Relaxed crystal structures

Hf2WO7 (P4/nmm), relaxed in r2SCAN+rVV10:
{"group": "P4/nmm", "origin": 2, "cell": {"a": 8.605, "c": 3.961}, "sites": [["Hf", "4d", 0, 0, 0], ["W", "2c", 0.25, 0.25, 0.1179], ["O", "2c", 0.25, 0.25, 0.5526], ["O", "4e", 0, 0, 0.5], ["O", "8i", 0.25, 0.0315, 0.0242]]}

Hf2WO7 (P21), relaxed in r2SCAN+rVV10:
{"group": "P2_1", "cell": {"a": 8.643, "b": 5.366, "c": 5.179, "beta": 86.48}, "sites": [["Hf", "2a", 0.1882, 1.025, 0.5187], ["Hf", "2a", 0.078, 0.475, -0.0336], ["W", "2a", 0.4985, 0.7186, 0.2484], ["O", "2a", 0.1271, 0.1708, 0.1872], ["O", "2a", -0.0002, 0.2177, 0.7044], ["O", "2a", 0.2931, 0.694, 0.3174], ["O", "2a", 0.286, 0.3219, 0.745], ["O", "2a", 0.1497, 0.8071, 0.8272], ["O", "2a", 0.4437, 0.0463, 0.4558], ["O", "2a", 0.482, 0.9493, 0.9607]]}

Hf2WO7 (P-1), no spin, relaxed in r2SCAN+rVV10:
{"group": "P-1", "cell": {"a": 34.683, "b": 5.233, "c": 5.263, "alpha": 90.5, "beta": 88.25, "gamma": 88.66}, "sites": [["Hf", "2i", 0.04, 0.0354, 0.1582], ["Hf", "2i", 0.0399, 0.4503, 0.6581], ["Hf", "2i", 0.1042, 0.941, 0.6596], ["Hf", "2i", 0.1043, 0.5273, 0.1583], ["Hf", "2i", 0.1848, 0.0143, -0.0256], ["Hf", "2i", 0.1838, 0.423, 0.4732], ["Hf", "2i", 0.2478, 0.9076, 0.4797], ["Hf", "2i", 0.2495, 0.5124, -0.0353], ["W", "2i", 0.343, 0.6692, 0.3031], ["W", "2i", 0.3404, 0.1635, 0.786], ["W", "2i", 0.4473, 0.6894, 0.2592], ["W", "2i", 0.4472, 0.1876, 0.7752], ["O", "2i", 0.0107, 0.341, 0.3227], ["O", "2i", 0.0108, 0.1553, 0.8228], ["O", "2i", 0.0641, 0.7487, 0.3985], ["O", "2i", 0.0645, 0.7305, 0.8987], ["O", "2i", 0.08, 0.2273, 0.4183], ["O", "2i", 0.0798, 0.2463, 0.919], ["O", "2i", 0.1332, 0.6361, 0.492], ["O", "2i", 0.1339, 0.8212, -0.0047], ["O", "2i", 0.1552, 0.3173, 0.1387], ["O", "2i", 0.1545, 0.1344, 0.6428], ["O", "2i", 0.2106, 0.7229, 0.2193], ["O", "2i", 0.2058, 0.7109, 0.7099], ["O", "2i", 0.2254, 0.2071, 0.2373], ["O", "2i", 0.2238, 0.2231, 0.7279], ["O", "2i", 0.2858, 0.6748, 0.2554], ["O", "2i", 0.293, 0.2546, 0.9103], ["O", "2i", 0.2753, 0.766, 0.7646], ["O", "2i", 0.3263, 0.0165, 0.487], ["O", "2i", 0.3475, 0.8956, -0.0141], ["O", "2i", 0.3391, 0.506, 0.5969], ["O", "2i", 0.3531, 0.4064, 0.099], ["O", "2i", 0.3941, 0.7641, 0.3521], ["O", "2i", 0.3944, 0.1972, 0.7109], ["O", "2i", 0.4578, 0.921, 0.5715], ["O", "2i", 0.4428, 0.0315, 0.0746], ["O", "2i", 0.4516, 0.4222, 0.4631], ["O", "2i", 0.4366, 0.5281, 0.97], ["O", "2i", 0.5001, 0.7221, 0.1849]]}

Hf2WO7 (P-1), relaxed in r2SCAN+rVV10:
{"group": "P-1", "cell": {"a": 9.169, "b": 4.866, "c": 5.621, "alpha": 90.86, "beta": 91.54, "gamma": 76.39}, "sites": [["Hf", "1a", 0, 0, 0], ["Hf", "1g", 0, 0.5, 0.5], ["Hf", "2i", 0.3013, 0.381, 0.188], ["W", "2i", 0.3055, 0.8738, 0.689], ["O", "2i", 0.0882, 0.2914, 0.1961], ["O", "2i", 0.0879, 0.1295, 0.6938], ["O", "2i", 0.2109, 0.7233, -0.0126], ["O", "2i", 0.2094, 0.6042, 0.5054], ["O", "2i", 0.3513, 0.1315, 0.8997], ["O", "2i", 0.3472, 0.0258, 0.4216], ["O", "2i", 0.4789, 0.6075, 0.7429]]}

HfWO5 (P21/c), no spin, relaxed in r2SCAN+rVV10:
{"group": "P2_1/a", "cell": {"a": 12.813, "b": 4.84, "c": 5.515, "beta": 100.51}, "sites": [["Hf", "4e", 0.143, 0.2893, 0.869], ["W", "4e", 0.1368, 0.7731, 0.3665], ["O", "4e", 0.2071, 0.6026, 0.0928], ["O", "4e", 0.2057, 0.4607, 0.5646], ["O", "4e", 0.1096, 0.0644, 0.1509], ["O", "4e", 0.1077, 0.945, 0.6316], ["O", "4e", 0.0125, 0.5969, 0.2592]]}

Hf2WO7 (P21/c), relaxed in r2SCAN+rVV10:
{"group": "P2_1/n", "cell": {"a": 4.822, "b": 17.804, "c": 5.679, "beta": 90.85}, "sites": [["Hf", "4e", 0.7861, 0.2502, 0.0408], ["Hf", "4e", 0.2989, 0.1, 0.2107], ["W", "4e", 0.796, 0.0971, 0.7137], ["O", "4e", 0.0793, 0.2006, 0.2464], ["O", "4e", 0.9907, 0.2019, 0.7429], ["O", "4e", 0.5737, 0.1494, 0.9868], ["O", "4e", 0.5132, 0.1495, 0.5054], ["O", "4e", 0.0464, 0.0713, 0.9423], ["O", "4e", 0.9935, 0.0735, 0.464], ["O", "4e", 0.5903, 0.0117, 0.7442]]}

Hf2WO7 (P21/c), no spin, relaxed in r2SCAN+rVV10:
{"group": "P2_1/n", "cell": {"a": 17.827, "b": 4.868, "c": 5.611, "beta": 88.82}, "sites": [["Hf", "4e", 0.2502, 0.7827, -0.0025], ["Hf", "4e", 0.0997, 0.2887, 0.1855], ["W", "4e", 0.0968, 0.7843, 0.6888], ["O", "4e", 0.2065, 0.1073, 0.1982], ["O", "4e", 0.2056, 0.9454, 0.6901], ["O", "4e", 0.1455, 0.5936, 0.985], ["O", "4e", 0.1443, 0.4743, 0.5049], ["O", "4e", 0.075, 0.0631, 0.8973], ["O", "4e", 0.0756, 0.9561, 0.4192], ["O", "4e", 0.0099, 0.5972, 0.7459]]}

Hf2WO7 (P1), relaxed in r2SCAN+rVV10:
{"group": "P1", "cell": {"a": 35.015, "b": 5.103, "c": 5.357, "alpha": 89.96, "beta": 90.29, "gamma": 90.13}, "sites": [["Hf", "1a", 0.0317, 0.958, 0.753], ["Hf", "1a", 0.0317, 0.5384, 0.2531], ["Hf", "1a", 0.111, 0.0377, 0.085], ["Hf", "1a", 0.1111, 0.4618, 0.5852], ["Hf", "1a", 0.1763, 0.9687, 0.6063], ["Hf", "1a", 0.1755, 0.5351, 0.1056], ["Hf", "1a", 0.2546, 0.0106, 0.9302], ["Hf", "1a", 0.2545, 0.4935, 0.4213], ["Hf", "1a", 0.328, 0.5045, 0.7775], ["Hf", "1a", 0.7462, 0.9744, 0.0299], ["Hf", "1a", 0.8226, 0.0308, 0.3861], ["Hf", "1a", 0.823, 0.4622, 0.8808], ["Hf", "1a", 0.8877, 0.9579, 0.9073], ["Hf", "1a", 0.8877, 0.5343, 0.4058], ["Hf", "1a", 0.9671, 0.0375, 0.2385], ["Hf", "1a", 0.9671, 0.4571, 0.7385], ["W", "1a", 0.3329, -0.001, 0.2734], ["W", "1a", 0.4378, 0.0785, 0.2027], ["W", "1a", 0.4285, 0.5791, 0.6916], ["W", "1a", 0.541, 0.0449, 0.2119], ["W", "1a", 0.5344, 0.531, 0.7139], ["W", "1a", 0.6449, 0.0214, 0.1863], ["W", "1a", 0.6398, 0.5374, 0.6867], ["W", "1a", 0.7424, 0.4943, 0.5391], ["O", "1a", 0.0069, 0.2418, 0.5115], ["O", "1a", 0.0069, 0.2539, 0.0117], ["O", "1a", 0.0618, 0.6758, 0.5755], ["O", "1a", 0.0618, 0.8216, 0.0753], ["O", "1a", 0.081, 0.3218, 0.2623], ["O", "1a", 0.081, 0.1766, 0.7622], ["O", "1a", 0.1353, 0.7539, 0.324], ["O", "1a", 0.1356, 0.7463, 0.8242], ["O", "1a", 0.1512, 0.2414, 0.3608], ["O", "1a", 0.1511, 0.2594, 0.8606], ["O", "1a", 0.2029, 0.6666, 0.4432], ["O", "1a", 0.2029, 0.8373, 0.9463], ["O", "1a", 0.2283, 0.3328, 0.1128], ["O", "1a", 0.2288, 0.1708, 0.6152], ["O", "1a", 0.2743, 0.6693, 0.75], ["O", "1a", 0.2761, 0.8374, 0.2545], ["O", "1a", 0.3083, 0.1897, 0.9726], ["O", "1a", 0.3082, 0.3073, 0.4508], ["O", "1a", 0.3428, 0.7149, 0.08], ["O", "1a", 0.3409, 0.8446, 0.5656], ["O", "1a", 0.3796, 0.1453, 0.2221], ["O", "1a", 0.3831, 0.4122, 0.7066], ["O", "1a", 0.4216, 0.8406, 0.9096], ["O", "1a", 0.4222, 0.7583, 0.4058], ["O", "1a", 0.4448, 0.2587, 0.4852], ["O", "1a", 0.4436, 0.3415, 0.9868], ["O", "1a", 0.4856, 0.9413, 0.1851], ["O", "1a", 0.485, 0.6362, 0.6874], ["O", "1a", 0.5475, 0.741, 0.9683], ["O", "1a", 0.5485, 0.8262, 0.467], ["O", "1a", 0.5283, 0.3325, 0.3872], ["O", "1a", 0.5266, 0.2355, 0.886], ["O", "1a", 0.5902, 0.1343, 0.1526], ["O", "1a", 0.5901, 0.4369, 0.6691], ["O", "1a", 0.632, 0.8333, 0.8589], ["O", "1a", 0.6299, 0.7442, 0.366], ["O", "1a", 0.6529, 0.2499, 0.4344], ["O", "1a", 0.654, 0.3255, 0.9364], ["O", "1a", 0.6924, 0.8997, 0.1382], ["O", "1a", 0.6961, 0.6429, 0.619], ["O", "1a", 0.7331, 0.3399, 0.2513], ["O", "1a", 0.7329, 0.2081, 0.7366], ["O", "1a", 0.7705, 0.6657, 0.8517], ["O", "1a", 0.7691, 0.8133, 0.3718], ["O", "1a", 0.7965, 0.3424, 0.539], ["O", "1a", 0.7972, 0.1562, 0.0469], ["O", "1a", 0.8478, 0.7573, 0.6299], ["O", "1a", 0.8473, 0.735, 0.13], ["O", "1a", 0.863, 0.2432, 0.6686], ["O", "1a", 0.8639, 0.2466, 0.1704], ["O", "1a", 0.9177, 0.6735, 0.7293], ["O", "1a", 0.9178, 0.8178, 0.2283], ["O", "1a", 0.9369, 0.3189, 0.4167], ["O", "1a", 0.9369, 0.1738, 0.9162], ["O", "1a", 0.9918, 0.7536, 0.4799], ["O", "1a", 0.9918, 0.7416, 0.98]]}

Hf2WO7 (P21), relaxed in r2SCAN+rVV10:
{"group": "P2_1", "cell": {"a": 17.611, "b": 4.975, "c": 5.393, "beta": 85.84}, "sites": [["Hf", "2a", 0.0666, 0.969, 0.4992], ["Hf", "2a", 0.0653, 0.5307, 0.9986], ["Hf", "2a", 0.2232, 0.0219, 0.8024], ["Hf", "2a", 0.4219, 0.3976, 0.1018], ["W", "2a", 0.2244, 0.4978, 0.2953], ["W", "2a", 0.4212, 0.9133, 0.6055], ["O", "2a", 0.0159, 0.2429, 0.2702], ["O", "2a", 0.0161, 0.2543, 0.769], ["O", "2a", 0.1187, 0.6549, 0.3232], ["O", "2a", 0.1197, 0.8339, 0.8169], ["O", "2a", 0.1685, 0.321, 1.0008], ["O", "2a", 0.172, 0.1814, 0.4847], ["O", "2a", 0.247, 0.6567, 0.5739], ["O", "2a", 0.2476, 0.7774, 0.0863], ["O", "2a", 0.3093, 0.2997, 0.1946], ["O", "2a", 0.3344, 0.1017, 0.6846], ["O", "2a", 0.3999, 0.7501, 0.3256], ["O", "2a", 0.3983, 0.6298, 0.8116], ["O", "2a", 0.4703, 0.0852, 0.9026], ["O", "2a", 0.4686, 0.2361, 0.4228]]}

Hf2WO7 (P21), relaxed in r2SCAN+rVV10:
{"group": "P2_1", "cell": {"a": 34.879, "b": 5.102, "c": 5.311, "beta": 88.34}, "sites": [["Hf", "2a", 0.0058, 0.0718, 0.2729], ["Hf", "2a", 0.0694, 1, 0.784], ["Hf", "2a", 0.0709, 0.5623, 0.282], ["Hf", "2a", 0.1497, 0.0625, 0.0974], ["Hf", "2a", 0.1498, 0.4924, 0.6006], ["Hf", "2a", 0.2157, 0.9939, 0.6044], ["Hf", "2a", 0.2151, 0.5612, 0.1084], ["Hf", "2a", 0.2928, 0.0518, 0.9372], ["W", "2a", 0.2961, 0.5305, 0.4294], ["W", "2a", 0.3925, 0.9319, 0.8026], ["W", "2a", 0.3998, 0.4334, 0.3134], ["W", "2a", 0.4961, 1.0338, 0.7446], ["O", "2a", 0.0329, 0.8058, 0.5102], ["O", "2a", 0.0279, 0.7687, 1.0093], ["O", "2a", 0.0389, 0.2962, 0.5564], ["O", "2a", 0.0482, 0.2595, 0.071], ["O", "2a", 0.1009, 0.7107, 0.5962], ["O", "2a", 0.1005, 0.8415, 0.0898], ["O", "2a", 0.1194, 0.343, 0.2887], ["O", "2a", 0.1191, 0.2112, 0.7856], ["O", "2a", 0.1748, 0.7791, 0.3311], ["O", "2a", 0.1745, 0.7774, 0.8306], ["O", "2a", 0.19, 0.2658, 0.3651], ["O", "2a", 0.1901, 0.2878, 0.8658], ["O", "2a", 0.2417, 0.6781, 0.4474], ["O", "2a", 0.2413, 0.8698, 0.9417], ["O", "2a", 0.268, 0.3591, 0.1244], ["O", "2a", 0.2691, 0.2061, 0.6049], ["O", "2a", 0.3052, 0.6796, 0.7211], ["O", "2a", 0.3061, 0.8145, 0.2335], ["O", "2a", 0.342, 0.3679, 0.3464], ["O", "2a", 0.3476, 0.1119, 0.8318], ["O", "2a", 0.3849, 0.7639, 0.5118], ["O", "2a", 0.384, 0.6666, 0.0161], ["O", "2a", 0.407, 0.1653, 0.1044], ["O", "2a", 0.4082, 0.2665, 0.6004], ["O", "2a", 0.4481, 0.8845, 0.7814], ["O", "2a", 0.4479, 0.5803, 0.2755], ["O", "2a", 0.5105, 0.698, 0.548], ["O", "2a", 0.5107, 0.8032, 0.0469]]}

Hf2WO7 (P1), relaxed in r2SCAN+rVV10:
{"group": "P1", "cell": {"a": 35, "b": 5.122, "c": 5.3, "alpha": 89.63, "beta": 88.33, "gamma": 89.9}, "sites": [["Hf", "1a", 0.0317, 0.958, 0.747], ["Hf", "1a", 0.0316, 0.5394, 0.2472], ["Hf", "1a", 0.1113, 0.0397, 0.0596], ["Hf", "1a", 0.1114, 0.4589, 0.5602], ["Hf", "1a", 0.1761, 0.9584, 0.5589], ["Hf", "1a", 0.1764, 0.5356, 0.0622], ["Hf", "1a", 0.2545, 0.0351, 0.8758], ["Hf", "1a", 0.2565, 0.4658, 0.3788], ["Hf", "1a", 0.3183, 0.5768, 0.878], ["Hf", "1a", 0.7462, 0.9793, 0.088], ["Hf", "1a", 0.8222, 0.0369, 0.4292], ["Hf", "1a", 0.8227, 0.4673, 0.9227], ["Hf", "1a", 0.8875, 0.9611, 0.9341], ["Hf", "1a", 0.8874, 0.538, 0.4324], ["Hf", "1a", 0.967, 0.0404, 0.2468], ["Hf", "1a", 0.9671, 0.4597, 0.7466], ["W", "1a", 0.3306, 1.0094, 0.4193], ["W", "1a", 0.4348, 0.0767, 0.3337], ["W", "1a", 0.4214, 0.5763, 0.8298], ["W", "1a", 0.5402, 0.064, 0.3083], ["W", "1a", 0.5296, 0.5522, 0.8136], ["W", "1a", 0.645, 0.0335, 0.2644], ["W", "1a", 0.6372, 0.549, 0.7671], ["W", "1a", 0.7414, 0.5015, 0.5991], ["O", "1a", 0.0069, 0.2423, 0.5087], ["O", "1a", 0.0069, 0.2564, 0.0085], ["O", "1a", 0.0615, 0.6691, 0.5691], ["O", "1a", 0.0615, 0.8294, 0.0695], ["O", "1a", 0.0814, 0.3291, 0.2372], ["O", "1a", 0.0814, 0.169, 0.7373], ["O", "1a", 0.1364, 0.7543, 0.296], ["O", "1a", 0.136, 0.7426, 0.7964], ["O", "1a", 0.1509, 0.2419, 0.3232], ["O", "1a", 0.1513, 0.2554, 0.8232], ["O", "1a", 0.2063, 0.6737, 0.3798], ["O", "1a", 0.2056, 0.8215, 0.8752], ["O", "1a", 0.2254, 0.3103, 0.0697], ["O", "1a", 0.2255, 0.1804, 0.5643], ["O", "1a", 0.2732, 0.7146, 0.0737], ["O", "1a", 0.2817, 0.7715, 0.589], ["O", "1a", 0.2986, 0.2142, 0.1761], ["O", "1a", 0.2968, 0.2815, 0.6539], ["O", "1a", 0.3395, 0.7253, 0.2388], ["O", "1a", 0.3446, 0.9011, 0.7364], ["O", "1a", 0.3746, 0.1707, 0.3529], ["O", "1a", 0.3747, 0.4396, 0.8534], ["O", "1a", 0.4176, 0.8427, 0.0493], ["O", "1a", 0.418, 0.7687, 0.541], ["O", "1a", 0.4385, 0.2689, 0.6152], ["O", "1a", 0.4387, 0.3431, 0.1086], ["O", "1a", 0.4824, 0.9595, 0.3091], ["O", "1a", 0.4806, 0.6446, 0.8045], ["O", "1a", 0.5437, 0.761, 0.0682], ["O", "1a", 0.5454, 0.8393, 0.5672], ["O", "1a", 0.5261, 0.3473, 0.4934], ["O", "1a", 0.5239, 0.2536, 0.995], ["O", "1a", 0.5888, 0.1476, 0.2485], ["O", "1a", 0.5879, 0.4552, 0.7684], ["O", "1a", 0.6311, 0.8455, 0.9445], ["O", "1a", 0.6287, 0.7558, 0.449], ["O", "1a", 0.6511, 0.2599, 0.5165], ["O", "1a", 0.6525, 0.3345, 0.0173], ["O", "1a", 0.6923, 0.9093, 0.2168], ["O", "1a", 0.6953, 0.6485, 0.6901], ["O", "1a", 0.7325, 0.3497, 0.3095], ["O", "1a", 0.7321, 0.2125, 0.797], ["O", "1a", 0.7699, 0.6681, 0.9082], ["O", "1a", 0.7686, 0.8212, 0.4285], ["O", "1a", 0.796, 0.3493, 0.585], ["O", "1a", 0.797, 0.1579, 0.0909], ["O", "1a", 0.8475, 0.7618, 0.6681], ["O", "1a", 0.847, 0.7397, 0.1684], ["O", "1a", 0.8626, 0.246, 0.6979], ["O", "1a", 0.8634, 0.2531, 0.199], ["O", "1a", 0.9169, 0.6676, 0.7577], ["O", "1a", 0.9171, 0.8304, 0.257], ["O", "1a", 0.9373, 0.3309, 0.4233], ["O", "1a", 0.9373, 0.1678, 0.9227], ["O", "1a", 0.9917, 0.7563, 0.4854], ["O", "1a", 0.9917, 0.7424, 0.9855]]}

HfO2 (P42/mnm), no spin, relaxed in r2SCAN+rVV10:
{"group": "P4_2/mnm", "cell": {"a": 4.825, "c": 3.216}, "sites": [["Hf", "2a", 0, 0, 0], ["O", "4f", 0.305, 0.305, 0]]}

Hf2WO7 (P-1), relaxed in r2SCAN:
{"group": "P-1", "cell": {"a": 9.202, "b": 4.885, "c": 5.645, "alpha": 90.9, "beta": 91.84, "gamma": 76.43}, "sites": [["Hf", "1a", 0, 0, 0], ["Hf", "1g", 0, 0.5, 0.5], ["Hf", "2i", 0.3, 0.3817, 0.1907], ["W", "2i", 0.3047, 0.8749, 0.6921], ["O", "2i", 0.0882, 0.2903, 0.1984], ["O", "2i", 0.0873, 0.1313, 0.6962], ["O", "2i", 0.2103, 0.7223, -0.0114], ["O", "2i", 0.2088, 0.6067, 0.5066], ["O", "2i", 0.3493, 0.13, 0.9054], ["O", "2i", 0.3454, 0.031, 0.4284], ["O", "2i", 0.4789, 0.6125, 0.7435]]}

Hf2WO7 (P21/c), relaxed in r2SCAN+rVV10:
{"group": "P2_1/c", "cell": {"a": 8.299, "b": 5.33, "c": 11.036, "beta": 105.28}, "sites": [["Hf", "4e", 0.084, 0.0335, 0.375], ["Hf", "4e", 0.1987, 0.533, 0.5851], ["W", "4e", 0.3109, 0.0424, 0.8288], ["O", "4e", 0.0103, 0.2487, 0.5243], ["O", "4e", 0.0207, 0.1051, 0.7996], ["O", "4e", 0.2225, 0.6069, 0.174], ["O", "4e", 0.2587, 0.1309, 0.2586], ["O", "4e", 0.2691, 0.7329, 0.424], ["O", "4e", 0.2865, 0.2302, 0.9747], ["O", "4e", 0.4731, 0.5454, 0.6499]]}
